Relaxed structures from a DFT study of an interstitial O2 molecule in amorphous In-Ga oxide (In:Ga = 2:1)

They can include metastable forms and reference structures, such as a clean host or a free molecule. Learned potentials proposed many of the starting structures, and made any amorphous part.

A periodic cell (Ga24In48O110, charge -2), relaxed in HSE06:
182
Lattice="13.1454 0 0 0 13.1454 0 0 0 13.1454" pbc="T T T"
Ga 4.674 2.665 0.027
In 0.442 7.234 0.02
In 7.499 1.01 0.126
Ga 10.764 2.607 0.215
O 11.779 5.859 0.402
O 3.354 11.599 0.491
O 4.701 6.549 0.609
O 9.626 7.988 0.611
O 11.155 10.769 0.635
In 12.101 12.672 0.598
O 5.919 12.723 0.749
O 7.245 5.487 0.828
O 2.319 8.611 0.752
O 8.89 12.871 0.848
O 1.418 5.646 0.898
O 7.151 9.787 0.944
In 9.036 10.835 0.891
O 0.659 0.807 1.034
O 3.745 1.074 0.963
O 6.226 2.411 1.049
O 8.977 2.38 0.984
O 3.432 3.638 1.081
In 7.66 7.576 1.115
In 13 4.409 1.509
In 5.388 10.935 1.646
Ga 12.489 9.759 1.714
O 0.997 10.867 1.775
In 2.31 12.86 1.899
O 11.452 2.956 1.988
In 10.805 6.802 1.968
In 7.861 3.883 2.059
O 12.753 7.905 2.131
O 11.398 0.062 2.504
In 5.307 0.975 2.453
O 4.411 9.345 2.489
In 9.249 0.825 2.586
In 5.221 5.953 2.611
O 9.294 5.439 2.727
Ga 2.863 3.535 2.786
In 2.369 9.49 2.781
O 6.794 7.364 2.902
In 12.887 1.558 2.97
O 1.061 3.259 2.953
O 9.253 11.27 2.955
O 4.08 12.383 3.11
O 6.17 4.23 3.235
O 12.165 5.494 3.233
O 7.094 0.777 3.429
O 10.003 8.04 3.43
O 11.867 10.238 3.419
O 3.539 5.044 3.575
O 3.954 2.232 3.722
O 8.934 2.787 3.651
Ga 0.253 6.88 3.728
O 6.244 10.969 3.735
O 1.429 0.336 3.767
O 1.901 7.819 3.847
In 10.544 4.103 3.889
Ga 10.889 11.822 3.869
In 5.73 8.77 4.163
In 8.614 6.844 4.425
O 9.648 0.254 4.599
O 11.997 2.635 4.63
O 4.811 6.966 4.635
O 1.591 10.543 4.571
In 8.132 10.799 4.622
Ga 4.669 11.516 4.644
Ga 10.975 9.017 4.671
In 5.148 3.665 4.934
O 1.214 5.69 4.889
Ga 2.982 6.422 4.97
O 7.673 8.724 5.044
Ga 0.773 12.108 5.02
O 12.19 12.666 5.04
In 7.977 1.576 5.142
O 12.491 7.867 5.101
In 2.985 1.185 5.334
O 4.341 9.868 5.317
O 10.166 10.653 5.335
In 0.355 3.913 5.398
O 9.913 5.351 5.53
O 7.251 5.799 5.543
In 11.126 1.124 5.942
In 1.136 8.92 5.851
O 4.221 12.647 6.012
O 1.97 2.886 6.051
O 6.831 3.08 6.08
O 4.188 5.109 6.239
O 10.058 8.124 6.187
Ga 5.714 6.278 6.411
O 2.7 7.629 6.427
O 1.655 13.005 6.439
O 4.479 2.23 6.539
O 9.532 2.459 6.622
In 11.456 6.637 6.635
O 7.471 10.781 6.612
O 12.637 10.424 6.73
In 8.279 4.452 6.832
O 7.295 0.589 6.925
O 12.327 4.788 6.867
O 5.806 7.956 7.205
In 8.348 8.922 7.17
In 3.988 9.075 7.211
In 10.802 11.16 7.281
O 12.426 1.945 7.381
O 2.145 10.343 7.52
Ga 3.098 11.979 7.455
O 10.206 13.094 7.514
In 3.236 3.746 7.554
Ga 6.041 2.02 7.681
O 0.285 8.302 7.765
In 6.433 12.008 7.833
Ga 8.905 1.235 7.993
O 6.474 5.314 7.955
In 0.81 0.882 8.179
In 11.338 3.528 8.229
O 4.615 11.011 8.195
Ga 0.406 10.286 8.358
O 9.53 4.652 8.54
O 9.502 10.177 8.55
O 7.618 2.46 8.681
O 11.154 6.985 8.686
O 8.205 7.495 8.72
O 0.675 7.368 8.778
O 2.049 2.494 8.905
O 0.105 12.099 8.861
O 2.697 13.072 8.914
O 5.47 0.615 8.951
O 4.812 3.189 8.98
O 2.377 5.102 8.993
O 3.915 8.438 9.238
Ga 9.534 6.366 9.266
In 6.16 7.639 9.252
O 10.147 1.937 9.392
Ga 5.867 4.589 9.53
O 7.717 12.305 9.498
In 2.553 7.012 9.698
Ga 1.239 3.92 9.854
O 12.565 4.044 9.852
O 6.38 9.588 9.92
O 12.89 9.586 9.949
In 3.718 1.531 9.988
Ga 12.251 7.81 9.95
Ga 9.028 11.119 10.083
In 4.357 10.311 10.278
O 5.251 6.184 10.359
Ga 6.448 0.19 10.509
In 11.272 0.647 10.535
O 0.132 1.109 10.459
In 8.643 3.039 10.497
In 1.353 12.36 10.537
O 10.67 11.849 10.575
O 7.224 4.455 10.759
O 2.413 10.61 10.924
O 10.736 8.615 11.034
O 9.823 6.079 11.057
O 12.97 6.625 11.211
O 7.773 1.22 11.29
O 5.308 12.004 11.278
O 1.955 3.562 11.514
O 2.574 0.566 11.642
In 11.661 4.96 11.583
In 11.771 10.32 11.598
O 5.027 1.408 11.718
O 2.684 6.938 11.785
O 8.632 10.525 11.819
O 10.149 3.504 11.859
Ga 9.496 7.653 11.935
In 6.793 9.62 11.943
O 4.727 4.156 12.064
O 7.544 7.603 12.073
In 6.228 5.611 12.213
O 0.129 11.796 12.194
In 0.93 1.893 12.295
O 4.753 9.279 12.256
O 11.201 0.956 12.599
Ga 4.271 12.981 12.639
In 2.928 5.025 12.728
O 12.645 3.338 12.838
In 1.727 10.384 12.879
Ga 3.773 7.947 13.004
O 13.03 9.213 12.983
